Relaxed structures from a DFT study of W on Co's site in CoSi (P213)

They can include metastable forms and reference structures, such as a clean host or a free molecule. Learned potentials proposed many of the starting structures, and made any amorphous part.

A periodic cell (Co63Si64W), relaxed in PBEsol:
128
Lattice="0 8.7707 8.7707 8.7707 0 8.7707 8.7707 8.7707 0" pbc="T T T"
W 0.603 0.606 0.605
Co 5.024 5.026 0.639
Co 3.764 2.854 1.555
Co 8.121 7.185 1.613
Co 5.938 3.751 2.833
Co 10.341 8.108 2.84
Co 1.553 3.767 2.853
Si 5.067 5.889 2.882
Co 5.911 8.124 2.856
Si 9.461 10.307 2.949
Si 3.701 3.704 3.702
Co 2.831 5.941 3.749
Co 7.204 5.947 3.746
Si 8.074 8.103 3.705
Co 2.851 1.557 3.765
Co 7.191 10.347 3.777
Co 5.023 0.64 5.026
Co 0.637 5.027 5.024
Co 5.026 5.029 5.027
Co 9.407 5.033 5.02
Co 5.018 9.41 5.032
Co 9.403 9.417 5.044
Si 5.886 2.884 5.069
Si 5.887 7.269 5.082
Si 10.27 7.271 5.073
Si 10.28 11.654 5.081
Co 3.747 2.834 5.939
Co 8.121 2.858 5.913
Si 2.881 5.07 5.888
Si 7.266 5.084 5.888
Co 3.744 7.208 5.946
Co 8.129 7.225 5.939
Co 12.514 7.219 5.937
Si 7.259 9.459 5.903
Si 11.65 9.46 5.898
Co 8.129 11.605 5.943
Co 5.944 3.748 7.206
Co 10.343 3.779 7.192
Co 1.611 8.124 7.184
Co 5.937 8.132 7.224
Co 10.321 8.136 7.218
Co 14.683 8.127 7.201
Co 5.935 12.517 7.218
Co 10.326 12.512 7.215
Si 5.081 5.89 7.268
Si 9.456 5.904 7.26
Si 5.071 10.273 7.269
Si 9.456 10.28 7.27
Si 13.831 10.275 7.264
Si 9.465 14.653 7.259
Co 7.182 1.614 8.122
Si 8.1 3.706 8.076
Co 2.855 5.915 8.122
Co 7.222 5.94 8.131
Co 11.602 5.945 8.131
Si 3.703 8.078 8.101
Si 8.082 8.086 8.084
Si 12.462 8.082 8.084
Co 2.838 10.344 8.107
Co 7.216 10.325 8.134
Co 11.602 10.325 8.134
Si 8.082 12.465 8.081
Si 12.472 12.466 8.08
Co 7.199 14.686 8.126
Co 5.03 5.021 9.409
Co 9.414 5.046 9.404
Co 5.043 9.406 9.416
Co 9.408 9.411 9.409
Co 13.771 9.403 9.417
Co 9.415 13.774 9.402
Si 10.304 2.951 9.462
Si 5.901 7.262 9.457
Si 10.277 7.272 9.457
Si 14.65 7.261 9.466
Si 10.277 11.645 9.456
Si 5.896 11.653 9.458
Si 14.64 11.655 9.459
Si 10.318 15.932 9.485
Co 8.105 2.842 10.343
Si 7.268 5.074 10.271
Si 11.651 5.083 10.282
Co 3.776 7.194 10.345
Co 8.133 7.219 10.323
Co 12.509 7.216 10.328
Si 2.948 9.464 10.306
Si 7.269 9.459 10.279
Si 11.642 9.458 10.279
Si 15.928 9.486 10.32
Co 8.132 11.606 10.324
Co 12.513 11.6 10.328
Si 7.262 13.835 10.273
Si 11.665 13.828 10.28
Co 5.942 8.132 11.603
Co 10.322 8.135 11.604
Si 9.454 10.281 11.644
Co 10.327 12.516 11.599
Co 14.714 12.517 11.605
Si 9.457 5.899 11.651
Si 5.08 10.283 11.653
Si 13.825 10.281 11.666
Si 9.458 14.643 11.654
Si 13.855 14.654 11.652
Co 7.216 5.938 12.516
Si 8.079 8.086 12.464
Si 12.463 8.081 12.474
Co 7.213 10.329 12.51
Co 11.597 10.33 12.515
Si 8.078 12.475 12.465
Si 12.469 12.472 12.471
Si 16.846 12.48 12.48
Co 11.603 14.717 12.515
Si 12.478 16.85 12.479
Si 10.271 7.266 13.833
Co 9.4 9.419 13.773
Si 10.278 11.668 13.826
Co 13.792 13.796 13.794
Si 14.655 16.033 13.834
Si 14.65 11.653 13.857
Si 11.652 9.461 14.642
Co 8.124 7.202 14.684
Si 7.257 9.468 14.652
Co 12.514 11.607 14.715
Si 16.03 13.836 14.657
Si 11.65 13.859 14.652
Si 9.482 10.321 15.93
Si 13.832 14.658 16.032
Si 12.477 12.482 16.848
Si 16.784 16.787 16.786

A periodic cell (Co63Si64W, net moment 3.5 μB), relaxed in r2SCAN:
128
Lattice="0 8.764 8.764 8.764 0 8.764 8.764 8.764 0" pbc="T T T"
W 0.602 0.602 0.602
Co 5.021 5.024 0.64
Co 3.769 2.855 1.556
Co 8.13 7.187 1.588
Co 5.934 3.746 2.833
Co 10.325 8.117 2.827
Co 1.556 3.769 2.855
Si 5.063 5.885 2.879
Co 5.905 8.11 2.854
Si 9.464 10.316 2.951
Si 3.704 3.704 3.704
Co 2.833 5.934 3.746
Co 7.207 5.941 3.737
Si 8.07 8.095 3.705
Co 2.855 1.556 3.769
Co 7.189 10.335 3.773
Co 5.024 0.64 5.021
Co 0.64 5.021 5.024
Co 5.026 5.026 5.026
Co 9.4 5.027 5.019
Co 5.019 9.4 5.027
Co 9.401 9.403 5.035
Si 5.885 2.879 5.063
Si 5.886 7.257 5.077
Si 10.267 7.259 5.072
Si 10.277 11.645 5.08
Co 3.746 2.833 5.934
Co 8.11 2.854 5.905
Si 2.879 5.063 5.885
Si 7.257 5.077 5.886
Co 3.737 7.207 5.941
Co 8.122 7.217 5.934
Co 12.506 7.213 5.93
Si 7.255 9.448 5.899
Si 11.643 9.448 5.896
Co 8.126 11.593 5.938
Co 5.941 3.737 7.207
Co 10.335 3.773 7.189
Co 1.588 8.13 7.187
Co 5.934 8.122 7.217
Co 10.313 8.127 7.213
Co 14.671 8.123 7.194
Co 5.93 12.506 7.213
Co 10.318 12.5 7.216
Si 5.077 5.886 7.257
Si 9.448 5.899 7.255
Si 5.072 10.267 7.259
Si 9.449 10.27 7.262
Si 13.816 10.268 7.251
Si 9.451 14.634 7.25
Co 7.187 1.588 8.13
Si 8.095 3.705 8.07
Co 2.854 5.905 8.11
Co 7.217 5.934 8.122
Co 11.593 5.938 8.126
Si 3.705 8.07 8.095
Si 8.079 8.079 8.079
Si 12.451 8.077 8.077
Co 2.827 10.325 8.117
Co 7.213 10.313 8.127
Co 11.594 10.315 8.127
Si 8.077 12.451 8.077
Si 12.466 12.454 8.077
Co 7.194 14.671 8.123
Co 5.027 5.019 9.4
Co 9.403 5.035 9.401
Si 5.899 7.255 9.448
Si 10.27 7.262 9.449
Co 5.035 9.401 9.403
Co 9.403 9.403 9.403
Co 13.768 9.4 9.399
Si 5.896 11.643 9.448
Si 10.271 11.632 9.448
Si 14.631 11.65 9.45
Co 9.399 13.768 9.4
Si 10.316 2.951 9.464
Si 14.634 7.25 9.451
Si 10.324 15.898 9.477
Co 8.117 2.827 10.325
Si 7.259 5.072 10.267
Si 11.645 5.08 10.277
Co 3.773 7.189 10.335
Co 8.127 7.213 10.313
Co 12.5 7.216 10.318
Si 7.262 9.449 10.27
Si 11.632 9.448 10.271
Si 2.951 9.464 10.316
Si 15.898 9.477 10.324
Co 8.127 11.594 10.315
Co 12.504 11.59 10.319
Si 7.251 13.816 10.268
Si 11.658 13.812 10.275
Si 9.448 5.896 11.643
Co 5.938 8.126 11.593
Co 10.315 8.127 11.594
Si 5.08 10.277 11.645
Si 9.448 10.271 11.632
Co 10.319 12.504 11.59
Co 14.706 12.504 11.593
Si 13.844 14.643 11.642
Si 13.812 10.275 11.658
Si 9.45 14.631 11.65
Co 7.213 5.93 12.506
Si 8.077 8.077 12.451
Si 12.454 8.077 12.466
Co 7.216 10.318 12.5
Co 11.59 10.319 12.504
Si 8.077 12.466 12.454
Si 12.462 12.462 12.462
Si 16.84 12.469 12.475
Co 11.593 14.706 12.504
Si 12.475 16.84 12.469
Si 10.268 7.251 13.816
Co 9.4 9.399 13.768
Si 14.643 11.642 13.844
Si 10.275 11.658 13.812
Co 13.783 13.783 13.783
Si 14.645 16.017 13.819
Si 11.65 9.45 14.631
Si 7.25 9.451 14.634
Si 11.642 13.844 14.643
Si 16.017 13.819 14.645
Co 8.123 7.194 14.671
Co 12.504 11.593 14.706
Si 9.477 10.324 15.898
Si 13.819 14.645 16.017
Si 12.469 12.475 16.84
Si 16.77 16.77 16.77
